Relaxed structures: amorphous SiO2/HfO2 with an oxide layer of 50% Nd and 50% Sr

Each slab has the added oxide between SiO2 below and HfO2 above. Learned potentials melted, quenched and relaxed it. DFT then relaxed only its middle, for up to 12 steps.

A slab (Hf24Nd4O106Si24Sr4), relaxed in r2SCAN:
162
Lattice="10.5 0 0 0 10.5 0 0 0 29" pbc="T T F"
O 4.413 2.258 5.085
O 3.94 5.146 5.135
O 2.058 3.404 5.274
O 4.41 7.723 5.389
O 2.868 0.084 5.546
O 1.858 6.798 5.544
O 5.436 10.142 5.476
Si 3.628 3.621 5.619
O 9.622 7.086 5.593
Si 4.308 0.776 5.834
O 0.536 1.276 5.782
O 7.02 7.79 5.751
Si 3.434 6.524 5.871
Si 5.616 8.594 6.04
O 0.703 9.109 5.963
O 10.113 3.799 6.114
Si 0.883 2.815 6.203
O 7.891 5.193 6.224
Si 0.564 7.515 6.221
Si 8.194 6.815 6.345
Si 1.424 10.497 6.282
O 8.135 2.381 6.936
Si 8.693 3.921 6.888
O 3.928 3.719 7.208
O 4.317 1.161 7.425
O 3.536 6.479 7.481
O 1.507 2.741 7.719
O 5.439 8.671 7.657
O 0.491 7.145 7.817
O 1.609 0.13 7.904
O 8.406 7.182 7.925
O 6.822 0.281 7.953
Si 7.302 1.797 8.22
Si 4.563 2.6 8.162
O 6.127 2.892 8.26
O 8.848 4.271 8.448
Si 1.221 1.483 8.706
O 10.125 1.318 8.847
Si 6.03 9.64 8.807
Si 9.74 7.282 8.864
Si 3.25 6.631 9.063
O 6.913 5.585 9.548
O 2.794 5.161 9.639
O 9.769 8.714 9.598
O 4.095 2.844 9.673
O 2.241 7.738 9.691
O 4.801 10.177 9.726
O 7.883 1.895 9.77
O 4.689 6.942 9.754
Si 8.4 4.968 9.883
O 6.998 8.876 9.853
O 9.618 6.126 10.004
O 2.013 1.391 10.086
Si 9.466 1.706 10.271
Si 3.598 4.112 10.544
Si 5.778 6.084 10.563
O 10.281 2.885 10.902
Si 9.738 9.293 11.111
O 9.418 0.363 11.197
O 4.956 4.789 11.201
Si 2.007 7.976 11.325
Si 4.405 10.032 11.29
O 8.283 4.404 11.368
Si 6.943 8.554 11.446
Si 2.429 1.724 11.632
O 2.687 3.408 11.682
O 6.389 7.05 11.714
O 0.691 8.912 11.713
O 3.307 8.93 11.718
O 3.951 1.004 11.794
O 1.81 6.574 12.028
O 8.475 8.644 11.966
O 5.828 9.611 12.071
Sr 6.41 2.763 12.199
Nd 0.339 4.73 12.188
O 1.448 1.313 12.734
O 5.741 1.963 14.154
O 0.674 4.885 14.319
Sr 1.027 10.486 14.575
Sr 4.773 9.982 14.666
O 10.197 1.874 15.094
O 2.569 8.531 15.335
O 2.944 0.905 15.522
Hf 0.629 3.399 15.806
Nd 1.66 6.617 15.84
Sr 7.826 2.131 15.866
Nd 4.383 2.635 15.941
O 6.215 4.134 16.105
O 6.514 10.375 16.068
O 2.663 4.339 16.187
O 9.468 4.192 16.397
O 0.622 8.4 17.523
Nd 2.728 9.823 17.505
O 4.769 8.668 17.693
O 4.591 0.894 17.774
O 0.758 0.598 17.868
O 8.255 0.782 17.905
O 0.995 3.291 17.856
Hf 6.188 4.91 17.865
O 1.001 5.824 17.95
O 4.33 6 17.882
O 8.022 8.727 17.924
O 7.982 5.998 17.955
Hf 6.303 9.95 17.953
O 4.667 3.496 18.323
Hf 9.738 9.755 18.314
Hf 2.764 4.577 18.372
Hf 9.525 4.603 18.369
O 7.58 3.503 18.51
Hf 0.979 1.894 19.424
Hf 0.977 7.26 19.446
Hf 4.521 7.4 19.394
O 2.681 8.325 19.371
Hf 4.318 1.848 19.509
Hf 8.115 1.89 19.54
Hf 7.909 7.348 19.494
O 2.65 3.1 19.728
O 9.784 3.093 19.697
O 6.238 8.513 19.728
O 6.245 0.908 19.834
O 9.78 8.416 19.802
O 2.726 0.613 19.862
O 6.186 5.929 19.882
O 9.725 5.899 19.942
O 9.755 0.572 19.98
O 2.677 5.857 19.959
O 0.974 1.8 21.599
O 4.475 1.797 21.597
O 7.976 1.797 21.597
O 4.474 7.048 21.601
O 7.979 7.047 21.604
O 0.974 7.05 21.606
O 0.977 4.524 21.799
O 4.475 4.524 21.797
O 7.978 4.522 21.797
O 0.977 9.773 21.796
O 4.477 9.772 21.794
O 7.981 9.771 21.796
Hf 2.727 0.387 22.082
Hf 6.229 0.385 22.081
Hf 9.728 0.387 22.083
Hf 2.726 5.638 22.089
Hf 6.228 5.636 22.088
Hf 9.727 5.638 22.09
Hf 4.476 3.048 23.183
Hf 7.977 3.048 23.183
Hf 0.976 3.05 23.185
Hf 0.977 8.303 23.189
Hf 4.477 8.301 23.185
Hf 7.979 8.3 23.187
O 2.729 1.756 23.552
O 6.227 1.756 23.55
O 9.724 1.755 23.555
O 2.725 4.196 23.612
O 6.227 4.196 23.61
O 9.727 4.196 23.613
O 2.732 7.007 23.561
O 6.224 7.008 23.556
O 9.725 7.005 23.565
O 2.726 9.449 23.609
O 6.229 9.449 23.608
O 9.729 9.447 23.612

A slab (Hf24Nd4O106Si24Sr4), relaxed in r2SCAN:
162
Lattice="10.5 0 0 0 10.5 0 0 0 29" pbc="T T F"
O 0.461 9.756 5.054
O 0.655 1.933 5.159
O 9.621 7.134 5.249
O 3.019 0.403 5.486
O 9.746 4.379 5.553
Si 1.363 0.512 5.663
Si 9.87 8.713 5.747
O 8.379 9.39 5.737
Si 10.28 2.947 6.144
Si 9.252 5.818 6.197
O 5.738 10.232 6.166
Si 4.124 10.233 6.544
O 7.651 5.815 6.602
O 3.642 8.702 6.605
O 8.962 2.128 6.682
O 4.944 6.432 6.68
Si 7.14 9.61 6.794
O 2.16 6.698 7.143
O 0.056 8.493 7.2
O 1.25 0.537 7.279
Si 3.674 7.267 7.315
Si 6.43 6.566 7.395
O 0.745 3.134 7.459
O 6.796 8.162 7.458
O 10.139 5.967 7.553
Si 0.728 7.141 7.796
O 7.773 0.113 7.908
O 4.055 0.388 8.037
Si 8.644 1.46 8.134
Si 0.999 1.764 8.316
O 7.661 2.463 8.925
O 6.143 5.999 8.916
O 3.961 7.389 8.91
O 10.042 1.369 8.966
O 0.664 7.416 9.377
Si 3.413 0.5 9.53
O 2.11 1.547 9.468
O 8.44 7.306 9.903
O 2.899 9.518 10.023
Si 7.281 6.133 10.13
O 8.067 4.735 10.197
Si 3.503 8.019 10.321
Si 7.604 3.187 10.363
Si 9.96 7.644 10.434
O 4.41 1.143 10.615
O 3.465 3.651 10.802
O 6.134 3.125 10.97
O 2.651 6.855 11.086
O 10.199 9.137 11.062
O 8.691 2.496 11.323
Si 4.6 2.702 11.314
O 4.802 8.292 11.268
O 6.549 6.366 11.572
O 10.219 6.57 11.633
Sr 1.722 2.571 12.078
Si 5.447 7.287 12.372
Si 2.688 6.119 12.566
Si 10.264 9.803 12.568
O 9.041 0.323 12.687
Si 8.806 1.954 12.853
O 4.439 2.406 12.909
O 4.256 6.311 13.019
O 1.123 0.037 13.084
O 2.082 4.73 13.083
Si 0.117 6.981 13.127
O 1.72 7.22 13.395
O 10.065 2.685 13.518
O 10.039 8.483 13.513
Sr 5.607 0.27 13.641
O 6.062 8.003 13.637
O 7.447 2.099 13.675
O 9.973 6.039 14.224
O 3.46 9.997 14.221
Si 2.08 0.245 14.523
O 2.105 1.881 14.722
Sr 7.402 5.955 14.665
Nd 4.076 3.3 15.125
Nd 0.441 4.085 15.172
Sr 4.058 7.822 15.469
O 8.31 7.902 15.623
O 5.495 1.804 15.748
O 1.431 9.959 15.82
O 5.382 5.143 15.875
Nd 0.167 7.852 15.92
Nd 7.648 2.249 15.973
O 8.805 4.401 16.003
O 5.961 9.525 15.981
O 1.759 5.828 16.069
O 8.537 10.475 16.106
Si 7.54 9.176 16.198
O 3.55 3.888 17.595
O 3.582 9.153 17.605
O 0.316 3.936 17.663
O 3.56 1.143 17.812
O 7.058 3.754 17.776
O 7.159 6.308 17.841
O 10.41 6.5 17.825
O 7.48 8.995 17.831
O 0.064 9.122 17.845
O 0.104 1.178 17.884
Hf 5.391 5.115 17.941
O 3.746 6.486 17.851
Hf 5.247 10.454 17.926
O 7.146 1.066 18.006
Hf 8.849 5.023 17.998
Hf 1.967 5.219 18.029
Hf 1.855 10.375 18.032
Hf 8.974 10.411 18.345
Hf 0.216 2.589 19.349
Hf 3.599 2.551 19.328
Hf 3.683 7.84 19.333
O 5.429 8.969 19.328
Hf 7.043 2.53 19.422
Hf 7.171 7.665 19.39
Hf 0.093 7.762 19.432
O 8.915 3.638 19.455
O 5.296 3.699 19.518
O 1.903 8.945 19.497
O 1.929 3.712 19.591
O 1.859 6.426 19.735
O 1.872 1.143 19.769
O 5.317 1.151 19.756
O 5.421 6.44 19.801
O 8.859 6.365 19.826
O 8.918 8.94 19.783
O 8.899 1.196 19.886
O 0.131 2.297 21.491
O 3.628 2.298 21.488
O 7.13 2.299 21.488
O 0.133 7.55 21.484
O 3.631 7.548 21.486
O 7.133 7.55 21.485
O 0.128 5.022 21.685
O 3.631 5.022 21.683
O 7.128 5.021 21.683
O 0.13 10.27 21.684
O 3.63 10.271 21.681
O 7.132 10.273 21.682
Hf 1.88 0.885 21.972
Hf 5.381 0.886 21.97
Hf 8.882 0.887 21.974
Hf 1.879 6.135 21.968
Hf 5.38 6.137 21.969
Hf 8.878 6.135 21.971
Hf 0.129 3.549 23.074
Hf 3.63 3.549 23.073
Hf 7.128 3.549 23.073
Hf 0.13 8.797 23.072
Hf 3.63 8.8 23.07
Hf 7.131 8.8 23.07
O 1.88 2.254 23.445
O 5.379 2.253 23.443
O 8.881 2.255 23.445
O 1.879 7.504 23.439
O 5.382 7.505 23.441
O 8.88 7.504 23.442
O 1.88 4.695 23.496
O 5.38 4.695 23.497
O 8.876 4.695 23.499
O 1.881 9.945 23.498
O 5.38 9.945 23.495
O 8.88 9.946 23.5

A slab (Hf24Nd4O106Si24Sr4), relaxed in r2SCAN:
162
Lattice="10.5 0 0 0 10.5 0 0 0 30" pbc="T T F"
O 3.448 8.718 5.446
O 0.634 7.739 5.601
O 6.03 9.548 5.576
O 8.596 8.468 5.935
O 4.009 0.845 6.043
O 7.993 0.663 6.208
Si 2.166 7.961 6.172
Si 4.506 9.771 6.157
O 9.42 3.087 6.326
Si 7.485 9.611 6.349
O 9.349 5.873 6.418
O 2.666 6.396 6.398
O 3.148 3.468 6.51
Si 9.773 7.464 6.491
O 10.472 0.589 6.592
Si 9.185 1.55 6.886
Si 3.411 1.947 7.105
Si 9.834 4.478 7.131
Si 2.521 4.906 7.106
O 0.948 4.583 7.28
O 1.863 9.152 7.287
Si 1.078 0.036 7.648
O 2.069 1.305 7.763
O 4.611 9.432 7.755
O 7.209 9.273 7.912
O 10.144 7.732 8.067
O 4.399 2.02 8.403
O 8.902 1.745 8.486
O 3.348 5.159 8.464
O 9.188 4.302 8.62
Si 5.838 8.989 8.71
O 0.243 10.16 8.988
O 5.655 7.423 9.098
Si 10.076 8.689 9.437
Si 9.11 2.988 9.529
Si 4.138 1.979 9.979
Si 3.502 4.784 9.998
O 5.939 9.809 10.12
O 8.694 8.859 10.157
O 10.473 2.742 10.361
O 3.215 3.231 10.363
O 5.016 5.138 10.361
Si 5.691 6.595 10.522
O 3.66 0.519 10.591
O 8.008 3.525 10.602
O 0.463 7.827 10.612
O 5.57 1.894 10.799
O 2.499 5.629 10.927
O 7.209 6.163 10.964
Si 5.21 0.322 11.158
Si 8.075 4.895 11.483
O 9.553 5.619 11.514
O 5.149 7.52 11.694
Si 0.39 2.576 11.911
Si 10.364 6.985 11.864
O 1.13 1.158 12.034
Sr 7.384 8.716 11.998
O 1.376 3.752 12.43
Si 2.072 5.177 12.44
O 5.621 10.382 12.644
O 1.107 6.46 12.797
O 9.617 2.679 12.878
O 7.637 4.4 12.977
Sr 3.229 7.827 13.023
O 9.533 7.894 12.967
O 3.066 10.352 13.332
Si 1.627 0.574 13.475
O 3.275 5.239 13.472
O 0.623 9.822 13.791
Si 8.454 3.259 13.858
O 7.604 1.882 14.145
O 8.443 9.854 14.126
Si 9.838 8.962 14.212
O 1.628 1.778 14.518
Hf 4.711 10.294 14.544
Nd 3.472 3.338 14.9
Si 7.895 0.594 15.092
O 4.272 8.528 15.124
O 8.915 3.881 15.236
O 10.066 8.315 15.629
O 6.434 0.211 15.683
O 3.956 1.113 15.729
O 5.391 3.319 16.11
O 8.963 0.765 16.281
Sr 0.22 2.583 16.323
O 2.31 3.875 16.64
Sr 7.175 5.057 16.638
O 1.801 6.698 16.958
Hf 5.359 1.635 17.171
Nd 3.752 8.055 17.358
Hf 0.111 7.846 17.507
O 9.195 6.402 17.588
O 5.512 6.689 17.712
O 7.198 1.996 17.923
O 4.742 10.176 18.14
Hf 1.869 5.018 18.161
O 1.622 9.129 18.211
O 0.028 4.046 18.342
Hf 8.777 0.654 18.367
O 0.234 1.276 18.495
O 9.463 9.269 18.653
O 4.869 2.59 18.887
O 7.472 4.51 19.13
O 0.683 6.521 19.256
Hf 9.286 5.521 19.395
O 3.265 5.987 19.4
O 7.138 10.404 19.533
O 2.21 3.455 19.711
Hf 6.838 2.743 19.89
Nd 5.865 6.231 19.854
O 8.739 2.119 19.971
Hf 0.238 2.739 20.021
Hf 1.558 10.073 19.993
Hf 5.038 10.06 20.08
O 8.128 6.88 20.151
O 3.194 0.775 20.295
O 3.196 8.671 20.27
Hf 3.804 2.697 20.601
Hf 2.093 7.057 20.601
Nd 8.349 8.948 20.762
O 5.373 4.168 20.898
O 10.37 4.558 20.941
O 5.802 8.348 20.898
O 0.48 0.993 21.019
O 5.554 1.358 21.008
O 0.551 8.423 20.956
O 1.764 2.9 22.603
O 7.014 2.89 22.604
O 1.767 6.388 22.598
O 7.016 6.392 22.601
O 1.766 9.891 22.602
O 7.017 9.886 22.603
O 4.489 2.889 22.797
O 9.737 2.894 22.794
O 4.491 6.389 22.794
O 9.74 6.392 22.791
O 4.491 9.888 22.794
O 9.742 9.894 22.797
Hf 0.355 1.145 23.087
Hf 5.605 1.139 23.088
Hf 0.357 4.643 23.084
Hf 5.606 4.64 23.087
Hf 0.358 8.14 23.082
Hf 5.609 8.139 23.087
Hf 3.021 2.891 24.186
Hf 8.271 2.891 24.187
Hf 3.022 6.388 24.183
Hf 8.274 6.389 24.184
Hf 3.022 9.888 24.185
Hf 8.272 9.889 24.186
O 1.728 1.146 24.556
O 4.168 1.137 24.61
O 6.978 1.14 24.557
O 9.419 1.142 24.612
O 1.729 4.646 24.56
O 4.171 4.639 24.611
O 6.98 4.643 24.557
O 9.421 4.641 24.61
O 1.73 8.14 24.554
O 4.171 8.138 24.611
O 6.981 8.141 24.561
O 9.422 8.139 24.607

A slab (Hf24Nd4O106Si24Sr4), relaxed in r2SCAN:
162
Lattice="10.5 0 0 0 10.5 0 0 0 29" pbc="T T F"
O 6.463 9.793 5.139
O 0.962 0.732 5.193
O 8.982 10.395 5.2
O 3.79 0.089 5.421
O 9.45 2.54 5.441
O 8.366 7.775 5.377
O 7.145 3.904 5.52
Si 7.912 9.303 5.718
Si 9.97 1.032 5.801
O 9.337 5.275 5.75
O 4.889 5.607 5.823
O 4.597 8.189 5.868
Si 5.062 9.721 5.977
Si 2.286 0.317 6.057
O 4.737 3.018 6.063
Si 8.681 3.822 6.088
Si 5.747 4.28 6.255
Si 9.066 6.73 6.432
Si 4.341 6.861 6.728
O 0.046 7.358 6.762
O 1.889 9.407 6.769
O 2.49 1.681 6.931
O 2.732 6.909 7.074
Si 3.699 2.698 7.253
Si 1.471 7.931 7.326
O 9.979 0.842 7.416
O 7.829 9.237 7.352
O 5.452 10.163 7.516
O 8.748 3.639 7.708
O 8.011 6.479 7.692
O 3.157 4.156 7.793
O 6.177 4.528 7.806
O 5.326 6.929 8.038
O 0.675 4.201 8.432
Si 6.609 5.971 8.412
Si 6.807 9.943 8.407
O 4.516 2.015 8.472
O 1.379 8.037 8.898
O 7.816 0.624 8.994
Si 9.483 0.757 8.951
Si 9.734 3.689 8.991
Si 2.209 4.361 9.112
O 9.809 2.187 9.61
O 2.184 0.434 9.749
Si 3.431 1.533 9.712
O 6.244 9.223 9.719
O 2.396 5.863 9.855
O 10.22 10.144 9.876
O 2.649 2.998 10.009
O 6.706 6.053 9.992
Si 2.341 7.534 10.096
O 9.178 4.582 10.199
O 3.801 8.299 10.152
O 4.51 0.561 10.537
Si 4.903 9.409 10.643
Si 1.135 10.112 10.763
O 5.911 3.758 11.116
O 1.508 8.478 11.204
Sr 6.89 1.724 11.271
Si 6.277 5.258 11.371
Si 8.996 4.406 11.839
O 5.079 6.098 12.075
O 5.401 9.289 12.137
O 1.043 0.228 12.223
O 7.737 5.422 12.215
O 8.764 2.914 12.303
O 10.34 5.115 12.436
O 7.893 10.276 12.414
O 2.505 5.412 12.659
Sr 9.036 7.69 13.002
Si 3.867 6.194 13.163
Si 6.609 9.7 13.209
Si 1.088 5.338 13.488
O 3.543 7.712 13.522
Sr 9.736 1.056 13.582
O 7.003 8.385 14.022
O 5.938 0.401 14.092
O 0.757 6.799 14.133
Nd 1.835 9.111 14.121
O 9.947 9.232 14.491
O 4.383 5.537 14.556
O 1.126 4.295 14.714
O 3.68 2.637 15.442
Hf 4.792 1.013 15.616
O 6.29 2.842 15.576
Sr 5.364 7.718 15.562
O 3.716 9.832 15.616
O 0.747 0.761 15.673
Hf 4.869 4.284 16.016
O 1.62 8.382 16.289
O 6.57 5.621 16.352
Nd 1.564 2.64 16.496
Nd 1.103 6.086 16.456
Nd 9.969 9.609 16.66
O 3.009 4.716 17.136
O 10.129 4.379 17.15
O 5.8 0.938 17.312
Hf 7.134 2.558 17.347
O 8.53 1.051 17.467
O 9.728 7.302 17.563
Hf 2.885 9.347 17.614
O 6.98 8.045 17.652
O 3.287 0.848 17.764
Hf 7.835 6.247 17.758
O 4.259 7.905 17.752
O 5.38 3.768 17.901
O 7.869 4.181 18.44
O 1.192 9.065 18.669
O 1.281 3.143 18.848
Hf 9.997 4.102 19.098
O 1.294 5.915 19.063
Hf 4.808 0.91 19.165
Hf 2.772 4.457 19.155
Hf 5.645 8.091 19.182
Hf 8.162 0.567 19.423
O 6.607 2.118 19.401
O 6.581 6.208 19.364
Hf 0.1 7.631 19.429
O 6.438 9.971 19.436
Hf 6.036 4.274 19.711
O 4.008 9.549 19.696
O 9.294 5.972 19.805
O 9.264 9.392 19.762
O 9.249 2.358 19.857
O 4.063 2.746 19.857
O 4.234 5.649 19.869
O 7.751 7.723 21.449
O 2.496 0.724 21.466
O 7.749 0.73 21.452
O 2.497 4.213 21.473
O 7.749 4.226 21.452
O 2.499 7.712 21.465
O 5.02 0.726 21.649
O 5.023 7.722 21.645
O 10.274 0.726 21.661
O 5.022 4.224 21.655
O 10.275 4.224 21.664
O 10.277 7.726 21.656
Hf 9.158 2.476 21.944
Hf 9.16 5.976 21.94
Hf 3.906 9.472 21.943
Hf 9.161 9.476 21.941
Hf 3.902 2.474 21.951
Hf 3.904 5.972 21.95
Hf 6.49 0.726 23.034
Hf 6.493 4.226 23.037
Hf 6.493 7.725 23.032
Hf 1.242 0.722 23.052
Hf 1.24 4.221 23.057
Hf 1.241 7.721 23.05
O 2.533 2.466 23.43
O 7.78 2.479 23.409
O 2.532 5.97 23.425
O 7.781 5.979 23.404
O 2.533 9.467 23.413
O 7.78 9.476 23.401
O 0.089 2.473 23.481
O 5.341 2.475 23.471
O 0.089 5.976 23.477
O 5.342 5.979 23.471
O 0.09 9.473 23.478
O 5.342 9.476 23.464

A slab (Hf24Nd4O106Si24Sr4), relaxed in r2SCAN:
162
Lattice="10.5 0 0 0 10.5 0 0 0 29" pbc="T T F"
O 3.967 4.629 5.027
O 3.258 1.998 5.262
O 1.226 3.705 5.318
O 4.621 7.228 5.359
Si 2.859 3.557 5.621
O 6.643 5.344 5.689
Si 5.016 5.669 5.773
O 6.356 9.007 6.024
O 9.648 1.973 6.09
O 9.304 4.615 6.069
O 8.404 7.239 6.127
O 3.869 9.921 6.078
Si 10.417 3.417 6.3
Si 4.815 8.59 6.293
O 8.76 9.915 6.251
Si 3.644 0.997 6.508
Si 8.084 5.656 6.454
Si 7.81 8.662 6.656
Si 8.967 0.831 7.039
O 5.014 1.647 7.097
O 2.965 3.715 7.233
O 4.716 5.544 7.351
O 7.546 1.38 7.597
O 2.458 1.23 7.651
O 0.539 3.223 7.819
O 4.599 8.04 7.823
O 2.336 6.853 8.007
O 8.011 5.58 8.083
Si 6.07 1.26 8.244
Si 2.073 2.758 8.185
Si 3.93 6.607 8.249
O 9.85 0.458 8.333
O 7.625 8.585 8.289
O 5.637 10.237 8.613
O 10.43 6.488 8.807
O 0.984 8.976 8.898
Si 1.208 7.382 9.046
Si 9.024 5.821 9.347
O 6.03 2.433 9.393
Si 10.446 10.097 9.528
O 2.528 3.004 9.677
O 4.139 6.353 9.836
Si 7.907 8.452 9.886
Sr 4.243 9.311 10.119
O 8.281 6.921 10.239
O 9.339 4.551 10.293
O 9.189 9.387 10.257
O 0.789 0.534 10.551
O 1.78 7.169 10.551
O 6.649 8.691 10.937
Si 6.064 2.605 10.987
Si 3.07 6.357 11.097
Si 2.986 3.328 11.173
O 4.584 3.212 11.441
O 7.341 3.447 11.532
O 2.653 4.874 11.546
O 6.138 1.154 11.659
Si 8.952 3.77 11.688
O 9.893 2.425 11.759
Si 0.679 1.426 11.932
O 2.066 2.364 12.094
O 3.703 7.32 12.192
O 3.899 10.315 12.214
Si 6.938 8.463 12.595
Si 5.265 0.399 12.804
O 8.46 8.251 12.848
O 9.219 4.615 13.029
O 0.651 0.478 13.218
O 6.058 7.22 13.246
O 6.325 9.779 13.329
Si 4.45 7.175 13.687
O 4.887 1.289 14.093
O 4.012 5.787 14.308
Sr 3.479 3.446 14.526
Si 9.879 5.024 14.536
Nd 9.707 9.226 14.468
Nd 2.757 10.368 14.457
O 4.028 8.369 14.645
O 0.846 4.334 14.701
O 9.919 6.609 14.734
O 8.704 0.901 14.79
O 2.104 1.728 15.379
Nd 10.47 2.15 15.394
Sr 7.313 6.567 15.537
Nd 6.708 1.426 15.625
O 8.86 4.269 15.628
Sr 2.006 6.666 15.656
O 1.317 9.072 15.686
O 5.32 3.394 15.971
O 8.203 8.762 15.957
O 10.181 0.015 17.475
O 3.142 5.206 17.463
O 3.347 10.429 17.509
O 6.578 10.467 17.491
O 7.216 2.53 17.591
O 10.372 2.72 17.649
O 6.843 5.151 17.577
O 3.231 7.92 17.623
O 10.445 5.234 17.669
O 6.577 7.864 17.705
O 10.28 7.977 17.721
O 3.21 2.751 17.811
Hf 4.953 3.979 17.796
Hf 1.463 9.29 17.793
Hf 8.616 4.067 17.899
Hf 8.521 9.185 17.858
Hf 4.957 9.217 18.063
Hf 1.556 4.014 18.177
Hf 3.274 1.29 19.154
Hf 6.796 1.339 19.18
Hf 10.219 1.317 19.163
Hf 6.761 6.528 19.193
Hf 3.265 6.613 19.181
Hf 10.305 6.627 19.206
O 1.499 0.23 19.271
O 8.476 0.195 19.346
O 4.98 5.492 19.287
O 8.562 5.467 19.375
O 5.014 0.176 19.47
O 5.157 2.73 19.494
O 8.611 2.772 19.631
O 1.59 5.448 19.57
O 1.537 8.012 19.587
O 8.483 7.966 19.586
O 1.478 2.701 19.696
O 4.941 7.996 19.674
O 3.282 1.588 21.304
O 6.779 1.59 21.302
O 10.277 1.588 21.299
O 3.281 6.838 21.302
O 6.775 6.839 21.304
O 10.28 6.837 21.299
O 3.283 4.115 21.495
O 6.776 4.116 21.496
O 10.281 4.113 21.494
O 3.282 9.365 21.495
O 6.777 9.367 21.494
O 10.279 9.365 21.494
Hf 1.532 2.999 21.782
Hf 5.029 2.998 21.786
Hf 8.528 2.999 21.784
Hf 5.03 8.248 21.785
Hf 1.53 8.251 21.781
Hf 8.529 8.25 21.783
Hf 3.282 0.334 22.886
Hf 6.78 0.336 22.886
Hf 10.28 0.338 22.884
Hf 3.281 5.585 22.886
Hf 6.779 5.584 22.888
Hf 10.281 5.585 22.883
O 1.526 1.63 23.256
O 5.033 1.629 23.262
O 8.532 1.629 23.259
O 1.533 4.437 23.309
O 5.028 4.434 23.317
O 8.529 4.435 23.31
O 1.527 6.879 23.253
O 5.029 6.878 23.26
O 8.531 6.876 23.253
O 1.532 9.689 23.307
O 5.03 9.686 23.313
O 8.529 9.687 23.309

A slab (Hf24Nd4O106Si24Sr4), relaxed in r2SCAN:
162
Lattice="10.5 0 0 0 10.5 0 0 0 30" pbc="T T F"
O 2.502 4.258 5.392
O 5.231 5.897 5.614
O 10.445 3.09 5.81
Si 3.899 4.96 6.041
O 7.493 2.953 6.235
O 7.966 6.501 6.27
Si 1.437 3.488 6.405
O 4.702 3.563 6.369
Si 9.06 3.06 6.75
Si 6.396 6.218 6.758
O 0.376 6.528 6.783
O 3.147 6.063 7.014
O 2.119 2.193 7.069
Si 6.14 3.351 7.118
Si 9.309 6.097 7.153
O 9.16 4.525 7.395
O 5.918 7.503 7.613
O 6.425 4.864 7.695
Si 1.668 5.991 7.704
O 9.197 1.808 7.784
O 1.319 4.409 7.764
O 5.834 2.175 8.188
O 3.481 0.656 8.434
O 5.696 10.062 8.352
Si 2.323 1.757 8.621
O 9.209 6.753 8.602
Si 6.169 8.598 8.773
Si 5.029 0.92 8.852
O 7.749 8.847 8.964
O 0.892 1.212 9.143
O 1.892 6.64 9.184
Si 9.854 1.72 9.266
Si 0.072 6.898 9.639
O 2.852 2.638 9.884
O 9.121 0.415 9.991
O 9.649 3.122 10.023
O 5.358 8.215 10.088
O 10.231 8.415 10.125
Si 8.822 9.311 10.122
O 5.085 1.447 10.405
O 10.473 5.673 10.695
O 4.325 4.329 10.796
Si 4.089 2.724 10.978
Si 10.038 4.172 11.203
Si 4.614 8.245 11.506
O 8.123 9.037 11.568
O 3.573 9.496 11.644
O 3.881 6.825 11.665
O 6.255 5.479 11.874
O 0.762 3.525 12.027
Si 4.633 5.379 11.993
O 8.721 4.412 12.092
O 4.299 2.442 12.54
O 1.836 1.089 12.644
O 5.848 8.387 12.604
Sr 5.702 0.464 12.721
Si 7.523 5.221 12.839
Si 7.5 8.285 12.899
Si 2.538 10.085 12.915
O 8.037 6.755 13.116
Si 1.063 2.431 13.238
O 1.415 9.018 13.267
O 4.102 5.126 13.467
Sr 1.95 6.647 13.833
O 10.215 2.014 13.981
O 3.687 10.239 14.017
O 7.178 4.355 14.145
O 7.862 9.093 14.206
O 1.938 3.404 14.269
Nd 4.891 3.456 14.847
Sr 10.062 10.1 14.832
O 5.837 1.238 14.859
O 0.227 7.098 15.46
Nd 8.827 3.333 15.629
O 8.402 1.1 15.836
Si 1.915 3.268 15.935
O 2.875 1.996 16.138
O 3.022 7.011 16.062
Nd 3.975 0.033 16.243
Si 6.839 1.146 16.163
O 5.344 5.392 16.264
Sr 8.299 7.416 16.315
O 0.428 3.488 16.457
O 2.914 4.476 16.507
O 6.552 2.7 16.663
Si 3.881 5.846 16.75
O 6.251 10.351 16.968
Hf 1.172 7.674 17.077
O 9.998 8.992 17.143
O 2.344 9.341 17.147
O 8.617 5.16 17.325
Nd 6.347 4.327 18.427
O 1.069 5.884 18.445
O 3.988 5.949 18.379
O 4.345 0.506 18.713
O 7.793 8.289 18.711
O 8.317 3.077 18.755
O 4.291 3.28 18.796
Hf 9.855 4.413 18.802
O 4.523 8.522 18.848
O 0.926 0.415 18.881
O 8.036 0.36 18.875
O 1.065 3.263 18.918
O 1.023 8.376 19.07
Hf 6.208 9.836 19.059
Hf 9.726 9.758 19.082
Hf 2.686 4.442 19.175
Hf 2.683 9.809 19.235
O 6.246 6.075 20.014
O 9.544 5.963 20.109
Hf 4.48 1.929 20.323
Hf 4.473 7.16 20.284
Hf 0.923 1.838 20.398
Hf 8.014 1.864 20.354
Hf 0.904 6.978 20.41
Hf 7.872 7.212 20.381
O 6.176 0.729 20.5
O 2.725 0.779 20.65
O 2.701 5.953 20.562
O 9.724 0.728 20.674
O 6.262 3.219 20.707
O 9.782 3.31 20.792
O 2.786 8.489 20.828
O 6.222 8.525 20.822
O 9.655 8.468 20.773
O 2.75 3.294 20.852
O 0.976 2.116 22.465
O 4.473 2.116 22.465
O 7.975 2.119 22.464
O 0.977 7.367 22.466
O 4.474 7.367 22.468
O 7.978 7.368 22.467
O 0.981 4.644 22.661
O 4.48 4.643 22.661
O 7.981 4.645 22.659
O 0.98 9.892 22.66
O 4.479 9.892 22.661
O 7.98 9.894 22.658
Hf 6.23 3.53 22.948
Hf 9.73 3.53 22.948
Hf 6.229 8.78 22.95
Hf 2.73 3.528 22.951
Hf 2.729 8.779 22.952
Hf 9.729 8.78 22.951
Hf 0.98 0.865 24.049
Hf 4.48 0.866 24.049
Hf 7.98 0.866 24.047
Hf 0.982 6.115 24.051
Hf 4.482 6.113 24.051
Hf 7.981 6.114 24.05
O 2.726 2.158 24.424
O 6.227 2.159 24.42
O 9.727 2.159 24.42
O 2.727 7.408 24.426
O 6.227 7.409 24.422
O 9.729 7.409 24.424
O 2.732 4.966 24.476
O 6.232 4.968 24.474
O 9.731 4.968 24.474
O 2.73 10.217 24.475
O 6.231 10.218 24.474
O 9.73 10.218 24.474
